Relaxed structures: amorphous SiO2/HfO2 with an oxide layer of 75% Lu and 25% Y

Each slab has the added oxide between SiO2 below and HfO2 above. Learned potentials melted, quenched and relaxed it. DFT then relaxed only its middle, for up to 12 steps.

A slab (Hf24Lu6O108Si24Y2), relaxed in r2SCAN:
164
Lattice="10.5 0 0 0 10.5 0 0 0 29" pbc="T T F"
O 0.8 4.905 5.149
O 2.121 7.28 5.133
O 3.674 9.359 5.438
O 4.831 1.484 5.542
O 0.813 2.128 5.494
O 10.127 7.461 5.504
O 3.021 3.514 5.61
Si 0.868 6.426 5.717
O 6.137 9.443 5.773
Si 1.425 3.586 5.897
O 0.05 10.174 5.907
Si 4.831 10.38 6.016
Si 3.241 7.932 6.105
Si 4.372 2.923 6.298
O 5.405 4.219 6.283
O 4.287 6.705 6.289
O 6.742 6.724 6.526
Si 9.913 8.779 6.457
Si 0.687 0.964 6.644
O 8.355 8.876 6.687
Si 6.857 8.357 6.769
Si 5.452 5.758 6.896
O 1.055 6.288 7.335
O 2.126 0.716 7.387
O 1.073 3.748 7.473
O 2.691 8.242 7.622
O 4.603 10.493 7.609
O 4.023 2.496 7.841
O 10.264 1.556 7.868
O 0.096 8.623 7.92
Si 3.498 0.993 8.239
Si 1.317 7.613 8.225
O 6.269 8.581 8.255
O 5.309 5.519 8.503
Si 0.381 2.865 8.627
O 9.674 3.985 8.764
O 6.953 0.82 9.075
Si 6.745 9.651 9.44
O 6 3.279 9.691
O 3.304 0.692 9.807
Si 6.042 4.916 9.783
O 7.61 5.409 9.778
O 1.314 7.11 9.772
O 8.281 9.238 9.871
Si 8.931 4.53 10.039
Si 6.985 2.064 10.128
O 0.849 2.446 10.091
O 8.326 3.087 10.633
O 5.773 9.473 10.671
O 9.987 5.413 10.964
O 5.338 5.471 11.11
Si 0.464 6.774 11.105
O 9.882 0.332 11.216
Si 9.083 9.395 11.258
Si 3.085 0.219 11.377
O 10.02 8.046 11.44
Si 0.388 1.605 11.455
O 6.829 1.442 11.582
O 2.781 9.189 11.721
O 1.802 1.059 11.941
O 4.28 0.789 12.321
O 10.242 2.69 12.478
O 1.306 6.523 12.479
O 8.16 9.187 12.573
Lu 6.109 10.075 12.629
Si 5.23 5.168 12.71
Lu 7.985 2.769 12.874
O 6.138 3.84 13.032
O 3.735 4.776 13.142
Y 0.891 4.407 13.516
O 5.895 6.388 13.532
Lu 2.43 8.245 13.532
Y 4.242 2.565 13.567
Lu 9.208 7.601 13.908
O 4.841 8.724 13.902
O 7.187 1.061 13.975
O 0.471 9.005 14.018
O 2.174 2.763 14.061
O 9.492 5.419 14.308
Si 5.674 7.548 14.658
O 8.637 2.872 14.995
O 7.227 7.901 15.1
Si 8.029 1.356 15.318
O 4.104 1.935 15.601
O 9.14 0.266 15.741
O 0.788 4.066 15.726
O 4.817 7.083 15.948
O 2.229 8.345 15.887
Hf 2.144 2.503 16.032
O 9.758 7.738 15.955
Hf 0.455 9.529 15.967
Hf 9.4 4.389 16.241
O 1.384 0.748 16.382
O 7.027 1.523 16.55
Hf 8.116 7.822 17.044
O 7.775 5.761 17.135
Hf 3.546 7.748 17.332
Lu 5.152 2.043 17.43
O 9.477 2.763 17.574
O 3.196 3.431 17.563
O 7.003 9.394 17.597
O 9.791 9.394 17.856
Lu 8.395 0.694 18.044
O 10.396 5.049 18.071
O 2.439 6.247 18.095
O 3.313 9.602 18.06
O 6.276 3.689 18.281
O 5.358 7.366 18.711
Si 1.045 5.907 18.831
Hf 6.667 5.682 18.904
O 6.403 0.959 19.008
O 7.937 7.462 19.158
O 1.375 2.24 19.442
Hf 10.176 3.268 19.41
O 4.072 1.892 19.483
Hf 3.106 3.632 19.537
O 0.455 7.204 19.486
Hf 6.357 9.105 19.48
Hf 2.903 0.211 19.602
Hf 9.938 8.808 19.767
O 8.633 2.045 19.857
Hf 6.775 2.695 19.953
O 7.942 4.641 20.116
O 4.758 4.701 20.127
O 1.318 4.791 20.052
O 8.2 9.876 20.154
O 1.069 9.986 20.163
O 4.629 9.896 20.266
O 9.922 3.45 21.818
O 2.923 3.453 21.814
O 6.42 3.455 21.816
O 2.922 8.701 21.83
O 6.421 8.703 21.83
O 9.921 8.699 21.828
O 2.923 0.728 22.017
O 6.425 0.728 22.019
O 9.923 0.722 22.022
O 2.922 5.98 22.015
O 6.428 5.979 22.019
O 9.925 5.978 22.015
Hf 1.173 4.865 22.3
Hf 4.674 4.867 22.3
Hf 8.175 4.865 22.303
Hf 1.174 10.113 22.313
Hf 4.673 10.115 22.313
Hf 8.172 10.113 22.315
Hf 2.924 2.204 23.399
Hf 6.424 2.203 23.4
Hf 9.924 2.199 23.402
Hf 2.924 7.446 23.409
Hf 6.425 7.448 23.411
Hf 9.925 7.446 23.409
O 1.174 1.055 23.831
O 4.674 1.056 23.83
O 8.174 1.054 23.835
O 1.176 3.494 23.77
O 4.67 3.495 23.77
O 8.169 3.492 23.772
O 1.173 6.299 23.831
O 4.673 6.301 23.829
O 8.179 6.299 23.833
O 1.174 8.741 23.785
O 4.672 8.741 23.785
O 8.169 8.739 23.786

A slab (Hf24Lu6O108Si24Y2), relaxed in r2SCAN:
164
Lattice="10.5 0 0 0 10.5 0 0 0 29" pbc="T T F"
O 8.537 1.519 5.171
O 7.627 9.33 5.207
O 7.318 6.586 5.273
O 8.149 4.062 5.446
O 9.685 7.836 5.403
O 0.241 3.421 5.514
O 1.026 5.926 5.677
Si 9.214 2.897 5.83
O 5.529 4.662 5.818
Si 8.112 7.9 5.837
Si 7.677 0.293 5.902
Si 7.079 5.138 6.007
O 2.837 4.144 6.065
O 6.146 0.677 6.335
Si 1.261 4.443 6.315
Si 0.442 7.311 6.256
O 1.574 8.473 6.522
Si 4.309 4.074 6.744
O 4.557 2.524 7.056
O 8.451 0.153 7.319
O 9.367 2.627 7.428
O 7.882 7.853 7.458
O 7.405 5.312 7.599
Si 5.653 1.527 7.654
O 10.353 6.924 7.706
O 3.285 7.091 7.819
O 0.984 4.418 7.935
Si 2.449 8.462 7.905
Si 8.473 1.536 8.188
O 4.376 4.827 8.178
O 7.002 2.208 8.258
O 3.362 9.729 8.253
Si 7.291 6.694 8.447
O 5.745 7.101 8.596
Si 4.351 6.326 8.754
O 5.249 0.64 8.906
O 1.466 8.421 9.165
Si 0.373 7.253 9.269
Si 0.884 4.388 9.54
Si 3.964 10.455 9.55
O 8.99 1.215 9.673
O 1.039 5.943 9.926
O 7.811 6.714 9.953
O 2.906 1.009 10.164
O 9.926 3.956 10.159
O 4.653 2.991 10.334
O 1.993 3.497 10.3
O 3.831 6.152 10.269
O 9.942 7.87 10.417
O 7.879 9.407 10.365
O 4.503 9.46 10.691
Si 3.212 2.5 10.776
Si 8.403 7.95 10.842
Si 8.387 0.348 10.899
O 7.144 1.085 11.623
Lu 6.284 3.179 11.597
Si 9.329 4.06 11.665
O 7.876 4.719 11.8
Si 4.165 6.005 11.834
O 9.646 0.126 11.987
O 5.026 7.373 12.146
Si 4.634 8.957 12.215
O 9.142 2.598 12.329
O 5.302 4.973 12.291
O 3.147 2.408 12.403
O 8.107 7.799 12.414
O 10.438 4.787 12.622
O 2.871 5.836 12.791
O 3.21 9.137 12.96
Si 9.895 1.379 13.103
O 5.773 9.541 13.156
Lu 6.818 6.25 13.323
O 0.277 7.24 13.383
O 0.835 1.945 13.505
Lu 2.013 3.9 13.548
O 6.079 2.72 13.636
Lu 6.841 0.743 13.785
Si 10.152 5.838 13.888
Y 2.692 0.659 13.958
Y 9.465 8.859 14.148
Lu 2.273 7.568 14.208
O 9.006 0.758 14.299
O 8.658 6.048 14.395
O 0.96 9.72 14.424
O 4.797 0.731 14.906
O 0.684 5.127 14.947
O 5.332 7.106 14.851
O 3.086 3.038 15.195
O 7.484 9.432 15.287
Hf 5.266 2.722 15.476
Lu 5.227 9.181 15.591
O 5.461 4.7 15.662
O 3.069 6.026 15.847
O 3.17 8.835 15.813
O 0.756 7.675 15.935
Si 4.703 6.088 15.991
O 2.24 0.8 16.13
O 7.006 1.771 16.085
Hf 1.406 9.521 16.461
Hf 7.84 0.162 16.81
Hf 1.079 5.931 16.894
O 9.842 10.007 17.028
Hf 2.382 2.473 17.094
O 4.441 2.693 17.482
O 5.12 6.683 17.454
O 6.026 9.911 17.511
O 1.106 3.992 17.57
O 9.794 6.329 17.668
O 0.716 1.538 18.096
O 2.025 6.602 18.625
O 1.613 9.439 18.606
O 8.123 0.104 18.898
Hf 10.222 10.418 18.993
O 7.359 5.408 19.085
O 2.623 2.788 19.319
Hf 5.792 6.565 19.314
Hf 4.554 2.971 19.427
Hf 8.946 6.47 19.356
O 7.337 8.003 19.44
Hf 0.624 3.117 19.484
Hf 6.295 9.82 19.491
Hf 1.856 7.941 19.87
O 5.133 1.159 19.962
O 10.1 4.833 20.03
O 4.756 4.896 19.991
O 10.28 8.289 19.973
O 4.732 8.371 19.974
O 10.013 1.547 20.139
O 6.2 3.102 21.648
O 6.198 10.113 21.646
O 0.953 3.097 21.669
O 0.951 6.602 21.672
O 6.198 6.606 21.651
O 0.952 10.104 21.67
O 3.669 6.606 21.848
O 3.669 10.105 21.85
O 3.671 3.104 21.852
O 8.925 3.099 21.856
O 8.926 6.603 21.859
O 8.925 10.102 21.854
Hf 4.788 1.355 22.131
Hf 4.787 4.856 22.132
Hf 4.786 8.357 22.129
Hf 10.043 1.351 22.151
Hf 10.04 4.851 22.153
Hf 10.041 8.354 22.153
Hf 7.448 3.1 23.237
Hf 7.448 6.604 23.238
Hf 7.448 10.104 23.235
Hf 2.207 3.102 23.251
Hf 2.207 6.603 23.251
Hf 2.207 10.103 23.252
O 0.912 1.355 23.628
O 6.156 1.36 23.607
O 0.91 4.853 23.628
O 6.155 4.857 23.605
O 0.911 8.355 23.628
O 6.156 8.363 23.601
O 8.598 1.35 23.67
O 3.356 1.352 23.668
O 3.354 4.855 23.666
O 8.594 4.85 23.669
O 3.356 8.353 23.667
O 8.596 8.354 23.671

A slab (Hf24Lu6O108Si24Y2), relaxed in r2SCAN:
164
Lattice="10.5 0 0 0 10.5 0 0 0 29" pbc="T T F"
O 0.289 7.352 5.21
O 8.168 8.371 5.209
O 5.524 9.154 5.34
O 7.539 0.433 5.369
O 8.546 5.795 5.418
O 2.95 8.216 5.415
O 7.878 3.098 5.744
Si 9.219 7.242 5.743
Si 7.068 9.426 5.811
O 3.415 0.221 6.071
O 9.895 1.526 6.138
O 10.325 4.081 6.115
Si 1.636 7.568 6.137
Si 4.06 9.236 6.07
Si 8.265 1.59 6.246
Si 8.732 4.411 6.237
O 1.94 2.366 6.264
Si 0.412 2.685 6.68
O 2.099 6.208 6.91
Si 2.875 1.327 7.115
O 1.203 8.597 7.327
O 9.375 7.399 7.361
O 7.112 9.356 7.442
O 4.313 8.902 7.621
O 7.849 1.303 7.825
O 4.19 2.051 7.761
O 8.316 4.594 7.781
Si 10.303 8.498 8.124
O 9.588 9.929 8.074
O 1.874 0.763 8.305
O 0.317 2.795 8.309
O 5.764 4.244 8.31
O 3.12 4.274 8.335
Si 2.657 5.803 8.384
Si 8.041 10.284 8.41
Si 4.426 3.384 8.663
O 3.954 6.67 8.84
Si 7.215 4.501 8.924
Si 3.945 8.296 9.066
Si 1.113 1.806 9.352
O 1.478 5.896 9.486
O 10.328 7.953 9.646
O 2.53 8.795 9.781
O 7.63 10.264 9.927
O 7.367 5.768 9.985
O 4.863 2.872 10.144
O 7.991 3.505 10.083
O 5.069 8.716 10.13
O 10.346 1.281 10.261
O 2.219 2.225 10.431
Si 0.468 6.7 10.438
Si 8.399 4.928 10.953
O 9.86 5.625 10.962
Y 7.303 1.429 11.133
Si 1.973 8.914 11.337
O 1.291 7.443 11.653
Si 4.946 9.102 11.696
Si 0.044 0.976 11.848
Y 3.928 1.791 11.753
O 0.942 10.081 11.799
O 5.538 0.088 11.93
O 3.353 9.26 12.146
O 8.045 4.503 12.445
O 9.012 1.009 12.47
O 5.504 7.796 12.496
O 6.075 2.692 12.695
O 0.664 2.141 12.795
Si 6.801 3.973 13.381
O 5.882 5.296 13.524
O 3.253 2.262 13.716
Si 5.21 6.748 13.688
Lu 1.739 3.726 13.962
O 3.65 6.423 13.987
O 10.26 4.464 14.13
Lu 9.569 2.45 14.296
O 7.512 3.356 14.706
O 5.749 7.555 15.02
O 8.115 6.433 15.172
O 8.43 0.946 15.37
O 0.23 9.894 15.357
Lu 6.337 1.598 15.525
Lu 10.125 6.026 15.515
O 1.068 2.465 15.588
O 1.22 7.45 15.646
Lu 3.099 1.509 15.721
Hf 2.895 6.503 15.826
Si 7.198 7.553 15.763
O 8.085 8.981 15.836
O 4.798 0.085 15.91
O 4.718 2.97 15.901
O 1.708 4.901 15.912
Si 9.274 10.179 15.853
O 3.235 7.981 17.19
O 6.742 7.544 17.343
Lu 1.13 8.932 17.298
O 9.813 5.027 17.446
O 3.647 5.454 17.449
O 2.78 0.053 17.526
O 6.672 2.363 17.503
O 9.773 2.494 17.547
O 9.56 10.311 17.518
O 2.87 2.737 17.642
Hf 1.003 3.593 17.554
O 9.764 7.699 17.577
Hf 4.578 9.444 17.634
O 6.516 4.9 17.709
Hf 4.792 3.717 17.752
O 6.528 10.143 17.836
Hf 8.192 3.694 18.069
Hf 8.16 8.873 18.19
O 1.358 7.48 19.035
Hf 10.094 6.366 19.101
Hf 3.151 6.515 19.128
Hf 6.456 1.137 19.202
Hf 9.942 1.117 19.167
Hf 2.817 1.249 19.187
O 4.745 2.295 19.238
Hf 6.422 6.335 19.154
O 4.839 7.642 19.152
O 1.076 2.333 19.277
O 1.214 4.971 19.305
O 8.177 2.284 19.529
O 4.562 10.322 19.508
O 8.289 4.972 19.614
O 8.151 7.456 19.56
O 1.103 10.321 19.558
O 4.716 5.048 19.651
O 8.251 10.252 19.688
O 2.952 0.909 21.265
O 6.448 0.906 21.263
O 9.951 0.904 21.263
O 2.944 6.158 21.259
O 6.451 6.155 21.261
O 9.953 6.155 21.261
O 2.949 3.631 21.454
O 6.451 3.63 21.455
O 9.951 3.626 21.45
O 2.951 8.883 21.456
O 6.45 8.879 21.453
O 9.951 8.879 21.452
Hf 1.199 4.749 21.743
Hf 4.7 4.747 21.742
Hf 8.202 4.746 21.743
Hf 1.201 9.999 21.746
Hf 4.701 10 21.747
Hf 8.201 9.997 21.745
Hf 2.95 2.164 22.847
Hf 6.45 2.162 22.846
Hf 9.95 2.162 22.845
Hf 2.949 7.412 22.843
Hf 6.45 7.412 22.843
Hf 9.951 7.411 22.844
O 1.201 0.872 23.218
O 4.701 0.872 23.22
O 8.2 0.871 23.215
O 1.2 6.12 23.217
O 4.696 6.122 23.21
O 8.202 6.12 23.213
O 1.198 3.313 23.272
O 4.7 3.314 23.272
O 8.202 3.313 23.273
O 1.199 8.563 23.273
O 4.701 8.562 23.273
O 8.199 8.562 23.272

A slab (Hf24Lu6O108Si24Y2), relaxed in r2SCAN:
164
Lattice="10.5 0 0 0 10.5 0 0 0 29" pbc="T T F"
O 8.62 4.161 5.151
O 5.714 4.137 5.343
O 0.747 5.16 5.309
O 2.702 7.331 5.436
O 5.277 7.773 5.622
O 3.892 2.138 5.771
Si 7.195 4.681 5.821
O 7.341 6.293 5.76
O 3.81 9.864 5.948
Si 10.064 4.243 5.97
Si 2.022 5.938 6.025
O 3.202 4.806 6.059
Si 4.367 3.67 6.193
Si 3.845 8.242 6.19
O 0.061 2.708 6.319
O 7.486 8.92 6.408
Si 6.628 7.547 6.476
O 9.301 0.423 6.589
Si 3.911 0.792 6.729
Si 8.727 9.537 7.24
O 9.757 8.275 7.322
Si 9.943 1.676 7.444
O 7.202 4.192 7.359
O 9.688 4.899 7.421
O 1.394 6.51 7.408
O 2.667 0.768 7.739
O 5.21 1.019 7.724
O 4.679 3.568 7.783
O 3.847 7.892 7.794
O 6.277 7.185 8.043
Si 0.535 7.675 8.129
Si 8.517 4.153 8.278
O 8.979 2.593 8.395
O 1.433 8.998 8.372
O 0.371 0.977 8.575
Si 5.148 2.332 8.711
O 8.257 10.079 8.69
Si 1.675 0.043 8.776
Si 4.896 7.31 8.901
O 6.583 2.48 9.473
O 8.339 4.989 9.623
O 0.169 7.098 9.608
O 4.15 1.934 9.95
O 4.331 6.743 10.197
O 2.043 0.193 10.326
Si 8.525 9.919 10.271
O 10.091 9.78 10.516
O 7.813 8.505 10.746
O 6.006 4.956 10.813
O 7.888 0.693 11.018
Si 7.07 2.078 11.003
Si 7.6 4.801 11.048
Si 0.662 7.21 11.176
Si 4.382 1.165 11.42
O 1.645 8.462 11.413
Si 0.995 9.958 11.369
O 4.836 10.12 11.393
Si 4.813 5.78 11.537
O 7.958 3.315 11.56
O 1.38 5.886 11.637
O 3.644 4.75 11.859
O 5.773 1.995 11.961
O 8.01 5.992 12.039
Si 8.295 7.617 12.029
O 9.9 7.544 12.162
O 5.207 6.85 12.622
O 0.679 0.2 12.69
O 3.432 1.514 12.669
Si 2.189 4.909 12.669
O 1.345 3.589 12.78
Lu 5.563 9.148 13.215
O 7.629 8.172 13.358
Lu 1.531 1.767 13.763
O 2.606 5.545 14.106
Lu 4.888 2.316 14.317
O 6.063 0.337 14.424
O 5.447 4.282 14.664
O 4.263 8.468 14.65
Lu 4.663 6.311 14.773
Lu 8.586 6.566 14.774
O 8.428 3.959 14.944
O 8.991 1.12 15.171
O 2.991 2.492 15.262
O 1.379 0.157 15.432
Si 9.271 2.726 15.625
O 0.391 2.937 15.569
O 10.466 6.046 15.624
O 6.709 6.247 15.588
Lu 1.671 4.885 16.038
O 9.084 8.277 15.98
Hf 6.98 0.681 16.164
O 6.023 2.35 16.204
Hf 6.773 4.334 16.306
Hf 10.133 10.032 16.299
Y 2.954 8.837 16.368
O 3.586 6.548 16.638
Hf 2.067 1.677 16.879
O 8.51 2.649 17.073
O 3.346 0.265 17.326
O 0.856 8.656 17.26
O 5.983 9.981 17.4
Hf 10.008 6.937 17.508
O 8.451 5.467 17.584
O 8.458 10.492 17.584
O 0.35 0.898 17.719
O 2.039 3.435 17.84
O 5.387 4.725 17.818
O 1.178 5.882 17.935
Hf 4.376 6.662 18.517
O 3.428 8.447 18.599
O 6.062 7.673 18.762
Hf 9.049 1.613 18.91
O 4.685 1.992 18.917
O 9.199 8.139 18.875
Hf 7.436 9.058 18.855
Hf 4.623 0.035 19.013
O 7.335 2.896 19.333
O 10.106 3.239 19.296
Hf 1.313 4.508 19.399
Y 1.247 9.579 19.383
Hf 5.412 3.662 19.544
Hf 8.438 4.668 19.462
O 3.29 5.361 19.793
O 6.595 0.059 19.89
O 2.913 0.274 19.999
O 10.02 0.302 20.014
O 6.63 5.344 20.014
O 10.152 5.66 19.951
O 1.367 4.205 21.595
O 4.865 4.21 21.592
O 8.374 4.205 21.594
O 1.37 9.454 21.602
O 4.869 9.459 21.6
O 8.378 9.454 21.603
O 1.366 1.482 21.798
O 4.867 1.484 21.792
O 8.37 1.481 21.796
O 1.368 6.733 21.795
O 4.87 6.737 21.788
O 8.37 6.734 21.792
Hf 3.116 0.371 22.085
Hf 6.617 0.372 22.084
Hf 10.119 0.369 22.089
Hf 3.119 5.622 22.076
Hf 6.619 5.623 22.075
Hf 10.119 5.62 22.08
Hf 1.367 2.96 23.183
Hf 4.866 2.96 23.177
Hf 8.368 2.958 23.181
Hf 1.37 8.206 23.187
Hf 4.871 8.207 23.182
Hf 8.372 8.204 23.186
O 6.616 4.254 23.547
O 3.118 1.814 23.607
O 6.615 1.814 23.605
O 10.116 1.812 23.611
O 3.116 4.255 23.551
O 10.117 4.253 23.556
O 3.123 7.06 23.604
O 6.62 7.06 23.603
O 10.119 7.059 23.608
O 3.118 9.503 23.559
O 6.621 9.502 23.556
O 10.123 9.501 23.565

A slab (Hf24Lu6O108Si24Y2), relaxed in r2SCAN:
164
Lattice="10.5 0 0 0 10.5 0 0 0 29" pbc="T T F"
O 6.755 5.609 5.381
O 3.919 6.022 5.371
O 9.316 6.219 5.388
O 10.026 8.776 5.387
O 8.464 3.611 5.555
O 1.366 6.71 5.554
O 8.96 0.891 5.77
Si 8.218 5.173 5.954
Si 10.4 7.28 5.955
O 2.693 2.35 6.068
O 5.055 3.831 6.122
Si 5.292 5.45 6.054
O 0.951 0.298 6.235
Si 9.948 10.167 6.238
Si 2.692 6.386 6.405
Si 8.991 2.382 6.474
Si 4.161 2.634 6.74
O 0.071 2.704 6.747
O 4.995 1.237 6.762
Si 1.38 1.749 6.833
O 3.12 7.67 7.299
O 5.401 6.365 7.421
O 5.299 9.043 7.374
O 2.547 5.173 7.498
O 8.339 5.241 7.573
O 10.437 7.407 7.586
O 9.418 9.768 7.736
O 8.08 2.36 7.828
Si 5.199 0.071 7.888
Si 4.609 7.704 7.956
O 3.86 3.095 8.262
O 1.715 1.569 8.397
O 6.625 0.3 8.596
Si 9.597 8.398 8.586
Si 3.162 4.442 8.826
O 3.906 0.121 8.867
O 8.208 7.57 8.855
Si 8.342 5.941 9.014
Si 7.45 1.662 9.151
O 4.531 5.038 9.444
Si 2.555 0.832 9.535
O 6.41 2.897 9.605
O 9.757 5.432 9.631
O 4.716 7.823 9.579
O 1.889 4.505 9.815
O 7.046 5.534 9.962
Si 5.843 4.322 10.077
O 10.07 8.728 10.087
O 8.559 1.289 10.234
O 1.894 10.086 10.289
Si 0.611 5.161 10.578
O 2.881 1.941 10.669
O 1.028 6.734 10.974
Lu 3.689 9.106 11.025
Lu 6.952 7.521 11.398
Si 10.326 7.743 11.383
O 5.319 4.289 11.6
Lu 9.787 0.442 11.749
O 9.027 6.904 11.845
O 0.252 4.399 11.906
O 8.052 9.386 12.003
O 5.574 8.98 12.215
Si 2.735 1.615 12.275
O 7.755 4.015 12.529
O 0.322 8.859 12.492
O 3.679 0.314 12.555
O 6.528 1.035 12.589
O 1.191 1.283 12.734
Si 6.293 4.641 12.843
O 2.941 8.259 12.783
Si 6.764 9.99 12.797
O 3.332 2.904 13.037
O 6.283 6.264 13.078
Lu 9.396 5.104 13.353
Si 1.568 8.544 13.562
O 9.341 1.111 13.705
Y 7.504 2.24 14.06
O 5.805 3.979 14.251
O 1.082 7.216 14.345
Lu 4.181 9.655 14.339
O 6.665 9.617 14.415
O 1.885 9.805 14.547
O 8.646 6.478 14.846
Hf 0.544 1.003 14.889
Hf 3.713 3.031 14.936
O 8.965 3.709 14.917
O 3.457 5.019 15.293
Y 5.437 6.139 15.328
O 3.883 7.648 15.296
O 2.036 2.233 15.381
O 4.739 1.281 15.51
Hf 2.205 6.457 15.847
O 9.926 9.981 15.819
Lu 7.948 9.048 16.128
O 0.443 5.38 16.204
Si 9.448 6.138 16.232
O 7.441 2.357 16.356
O 10.303 2.469 16.539
Si 8.814 3.251 16.541
O 6.528 7.417 16.722
O 5.171 3.773 17.003
O 9.545 7.571 16.966
O 8.553 4.943 17.052
O 1.66 0.173 17.344
Hf 5.679 1.737 17.265
O 6.704 10.461 17.302
O 1.79 7.639 17.419
Hf 0.277 9.163 17.515
O 2.46 4.394 18.017
Hf 0.719 3.509 18.113
O 8.978 3.13 18.324
O 4.161 6.402 18.355
O 9.087 9.803 18.365
O 3.905 1.952 18.476
Hf 6.255 7.146 18.645
Hf 4.277 4.182 18.692
O 3.687 9.321 18.909
Hf 2.552 0.518 19.012
O 8.084 6.651 18.96
Hf 7.516 0.094 19.145
Hf 2.797 7.697 19.148
O 6.428 1.835 19.277
Hf 8.595 4.804 19.292
O 0.101 5.127 19.26
O 1.102 2.038 19.406
O 6.026 5.205 19.449
O 6.363 8.998 19.5
O 1.123 9.065 19.467
O 4.415 0.267 21.053
O 9.665 0.272 21.051
O 4.419 3.768 21.054
O 9.668 3.773 21.052
O 4.421 7.273 21.056
O 9.672 7.265 21.054
O 1.69 0.267 21.247
O 6.94 0.268 21.25
O 1.694 3.768 21.249
O 6.944 3.769 21.248
O 1.699 7.267 21.247
O 6.946 7.266 21.249
Hf 0.576 2.018 21.534
Hf 5.826 2.018 21.537
Hf 0.578 5.518 21.538
Hf 5.83 5.517 21.538
Hf 0.579 9.015 21.534
Hf 5.827 9.016 21.538
Hf 3.161 0.266 22.636
Hf 8.411 0.268 22.635
Hf 3.161 3.765 22.637
Hf 8.413 3.768 22.637
Hf 3.165 7.266 22.639
Hf 8.415 7.266 22.637
O 4.453 2.017 23.006
O 9.703 2.02 23.003
O 4.456 5.515 23.007
O 9.707 5.517 23.009
O 4.456 9.018 23.011
O 9.705 9.02 23.002
O 2.012 2.015 23.063
O 7.263 2.019 23.064
O 2.015 5.517 23.067
O 7.266 5.517 23.066
O 2.014 9.015 23.063
O 7.265 9.016 23.064

A slab (Hf24Lu6O108Si24Y2), relaxed in r2SCAN:
164
Lattice="10.5 0 0 0 10.5 0 0 0 29" pbc="T T F"
O 9.346 1.275 5.336
O 10.116 6.56 5.321
O 10.09 9.16 5.252
O 9.196 4.045 5.468
O 2.081 8.043 5.561
Si 0.441 7.893 5.833
O 7.469 5.895 6.002
Si 9.2 10.285 6.028
Si 9.087 5.543 6.113
O 7.614 9.796 6.124
O 4.703 9.292 6.152
O 5.853 1.203 6.318
Si 9.341 2.633 6.257
O 4.55 5.86 6.309
Si 3.198 8.731 6.633
Si 6.062 10.117 6.663
O 5.995 3.833 6.779
Si 6.083 5.442 6.775
O 8.076 2.392 7.236
O 0.166 2.857 7.159
O 2.293 9.936 7.228
Si 6.465 2.39 7.261
O 10.027 10.475 7.433
Si 3.392 6.002 7.51
O 0.282 7.858 7.475
O 1.754 5.787 7.576
O 9.614 5.577 7.689
O 3.493 7.612 7.786
Si 1.002 10.329 8.127
O 6.267 6.156 8.218
Si 0.398 6.431 8.285
O 6.15 9.936 8.28
O 3.85 4.76 8.479
O 1.461 1.271 8.709
Si 0.568 2.601 8.701
O 6.029 2.026 8.779
O 1.389 3.802 9.342
O 1.094 9.355 9.406
Si 6.162 0.569 9.469
O 9.736 2.186 9.564
Si 6.715 5.625 9.7
Si 2.787 4.505 9.753
O 0.314 6.604 9.816
O 7.599 0.51 10.21
O 8.126 5.641 10.365
O 5.011 0.464 10.588
Si 9.092 1.139 10.604
O 5.637 5.029 10.648
O 2.476 5.861 10.557
O 3.605 3.519 10.711
Si 0.751 9.468 10.973
O 9.784 10.202 10.964
Si 1.094 6.451 11.375
Si 4.804 4.001 11.674
O 0.81 8.049 11.695
O 1.758 10.431 11.75
O 10.378 5.431 11.868
O 8.8 1.803 12.003
O 5.645 2.648 12
Si 8.78 5.583 12.024
Si 4.818 1.202 12.06
O 3.371 1.699 12.474
O 8.288 7.064 12.492
Lu 7.581 0.162 12.823
O 4.341 4.912 12.909
O 1.932 6.254 12.919
Si 2.076 0.886 13.025
O 8.281 4.447 13.003
O 5.438 0.13 13.103
O 0.875 1.82 13.452
Si 3.341 6.035 13.623
Y 9.476 2.736 13.939
O 8.258 9.126 14.049
O 4.28 7.293 14.054
Si 8.294 7.505 14.088
O 2.626 0.036 14.29
O 7.834 1.368 14.392
O 9.609 6.809 14.804
O 7.004 6.838 14.867
Lu 4.487 9.303 14.855
O 2.993 5.41 15.122
O 10.041 4.2 15.694
Lu 0.939 5.87 15.741
Lu 5.019 5.888 15.931
Lu 8.255 0.01 15.97
Lu 1.244 0.05 16.024
O 10.05 1.526 15.954
Y 8.246 5.463 16.052
O 6.289 9.38 16.128
O 6.412 4.322 16.249
O 2.907 8.918 16.203
O 10.052 9.291 16.209
Hf 10.092 2.867 17.421
O 0.938 7.014 17.536
O 1.578 1.792 17.567
O 7.981 1.846 17.551
O 4.822 7.267 17.574
O 1.244 4.382 17.745
O 8.25 7.115 17.664
O 4.36 4.736 17.764
O 4.727 2.162 17.875
Hf 6.52 3.238 18.027
O 8.46 4.351 17.98
O 8.218 9.714 18.039
Hf 9.961 8.5 18.112
Hf 6.433 8.613 18.092
O 1.265 9.672 18.074
O 4.693 9.789 18.127
Hf 3.059 8.586 18.162
Hf 2.983 3.234 18.275
O 10.019 1.802 19.216
Hf 8.227 0.717 19.425
Hf 1.105 5.789 19.352
Hf 4.716 5.944 19.372
Hf 8.293 5.855 19.412
O 2.92 6.995 19.417
Hf 1.252 0.66 19.463
Hf 4.771 0.763 19.479
O 6.46 7.053 19.519
O 9.965 7.075 19.619
O 2.963 1.846 19.744
O 6.533 1.848 19.663
O 6.403 4.526 19.688
O 2.917 4.508 19.877
O 10.02 4.598 19.933
O 2.955 9.816 19.904
O 6.495 9.82 19.858
O 9.981 9.825 19.863
O 1.216 0.462 21.529
O 4.728 0.457 21.534
O 8.228 0.461 21.531
O 1.211 5.71 21.527
O 4.727 5.706 21.528
O 8.215 5.712 21.529
O 1.216 3.186 21.72
O 4.719 3.18 21.718
O 8.217 3.185 21.722
O 1.222 8.436 21.716
O 4.724 8.433 21.721
O 8.223 8.434 21.727
Hf 2.968 4.299 22.008
Hf 6.468 4.303 22.012
Hf 9.966 4.304 22.011
Hf 2.973 9.552 22.013
Hf 6.475 9.552 22.016
Hf 9.972 9.556 22.013
Hf 1.217 1.719 23.112
Hf 4.72 1.719 23.113
Hf 8.22 1.718 23.113
Hf 1.219 6.97 23.107
Hf 4.722 6.966 23.11
Hf 8.221 6.966 23.114
O 2.97 0.427 23.48
O 6.476 0.428 23.485
O 9.973 0.428 23.487
O 2.969 2.868 23.538
O 6.466 2.87 23.542
O 9.967 2.87 23.54
O 2.969 5.677 23.472
O 6.47 5.677 23.486
O 9.966 5.678 23.482
O 2.97 8.117 23.538
O 6.47 8.118 23.543
O 9.975 8.119 23.54
